Relaxed crystal structures

La3Rh4Ge4 (Immm), relaxed in PBEsol:
{"group": "Immm", "cell": {"a": 4.126, "b": 4.219, "c": 25.187}, "sites": [["La", "2a", 0, 0, 0], ["La", "4j", 0.5, 0, 0.3555], ["Rh", "4i", 0, 0, 0.2502], ["Rh", "4j", 0.5, 0, 0.1], ["Ge", "4i", 0, 0, 0.4507], ["Ge", "4j", 0.5, 0, 0.1981]]}
